Relaxed surfaces of O9La4Ti3S3 (P4/nmm)

Miller indices refer to the conventional cell with roughly a = 3.9 Å, c = 39.6 Å. A slab's termination, or an adsorbate's site, needn't be the most stable one. Unless it was free, the lattice is the bulk crystal's, which may come from another functional.

A (001) slab (8 La, 18 O, 6 S and 6 Ti atoms), relaxed in r2SCAN:
38
Lattice="3.9007 0 0 0 3.9007 0 0 0 52.9152" pbc="T T F"
S 0.975 0.975 7.734
La 2.926 2.926 8.67
O 2.926 0.975 10.297
O 0.975 2.926 10.297
Ti 0.975 0.975 10.703
O 0.975 0.975 12.495
Ti 0.975 0.975 14.286
O 2.926 0.975 14.701
O 0.975 2.926 14.701
La 2.926 2.926 16.345
S 0.975 0.975 17.22
S 2.926 2.926 19.459
La 0.975 0.975 20.339
O 2.926 0.975 22.023
O 0.975 2.926 22.023
Ti 2.926 2.926 22.421
O 2.926 2.926 24.156
La 0.975 0.975 25.165
O 2.926 0.975 26.458
O 0.975 2.926 26.458
La 2.926 2.926 27.751
O 0.975 0.975 28.759
Ti 0.975 0.975 30.494
O 2.926 0.975 30.892
O 0.975 2.926 30.892
La 2.926 2.926 32.576
S 0.975 0.975 33.456
S 2.926 2.926 35.695
La 0.975 0.975 36.571
O 2.926 0.975 38.214
O 0.975 2.926 38.214
Ti 2.926 2.926 38.629
O 2.926 2.926 40.42
Ti 2.926 2.926 42.212
O 2.926 0.975 42.618
O 0.975 2.926 42.618
La 0.975 0.975 44.245
S 2.926 2.926 45.182

A (001) slab (16 La, 36 O, 12 S and 12 Ti atoms), relaxed in r2SCAN with the first 40 atoms held:
76
Lattice="3.9007 0 0 0 3.9007 0 0 0 92.4486" pbc="T T F"
O 2.926 0.975 26.458
O 0.975 2.926 26.458
La 2.926 2.926 27.744
O 0.975 0.975 28.766
Ti 0.975 0.975 30.493
O 2.926 0.975 30.888
O 0.975 2.926 30.888
La 2.926 2.926 32.568
S 0.975 0.975 33.447
S 2.926 2.926 35.693
La 0.975 0.975 36.565
O 2.926 0.975 38.203
O 0.975 2.926 38.203
Ti 2.926 2.926 38.611
O 2.926 2.926 40.395
Ti 2.926 2.926 42.179
O 2.926 0.975 42.586
O 0.975 2.926 42.586
La 0.975 0.975 44.224
S 2.926 2.926 45.095
S 0.975 0.975 47.353
La 2.926 2.926 48.225
O 2.926 0.975 49.862
O 0.975 2.926 49.862
Ti 0.975 0.975 50.27
O 0.975 0.975 52.054
Ti 0.975 0.975 53.838
O 2.926 0.975 54.246
O 0.975 2.926 54.246
La 2.926 2.926 55.884
S 0.975 0.975 56.756
S 2.926 2.926 59.002
La 0.975 0.975 59.881
O 2.926 0.975 61.56
O 0.975 2.926 61.56
Ti 2.926 2.926 61.955
O 2.926 2.926 63.683
La 0.975 0.975 64.704
O 2.926 0.975 65.991
O 0.975 2.926 65.991
S 0.975 0.975 7.734
La 2.926 2.926 8.67
O 2.926 0.975 10.297
O 0.975 2.926 10.297
Ti 0.975 0.975 10.703
O 0.975 0.975 12.495
Ti 0.975 0.975 14.286
O 2.926 0.975 14.701
O 0.975 2.926 14.701
La 2.926 2.926 16.345
S 0.975 0.975 17.22
S 2.926 2.926 19.459
La 0.975 0.975 20.339
O 2.926 0.975 22.023
O 0.975 2.926 22.023
Ti 2.926 2.926 22.421
O 2.926 2.926 24.156
La 0.975 0.975 25.165
La 2.926 2.926 67.284
O 0.975 0.975 68.293
Ti 0.975 0.975 70.028
O 2.926 0.975 70.425
O 0.975 2.926 70.425
La 2.926 2.926 72.11
S 0.975 0.975 72.989
S 2.926 2.926 75.229
La 0.975 0.975 76.104
O 2.926 0.975 77.747
O 0.975 2.926 77.747
Ti 2.926 2.926 78.162
O 2.926 2.926 79.953
Ti 2.926 2.926 81.745
O 2.926 0.975 82.152
O 0.975 2.926 82.152
La 0.975 0.975 83.778
S 2.926 2.926 84.715
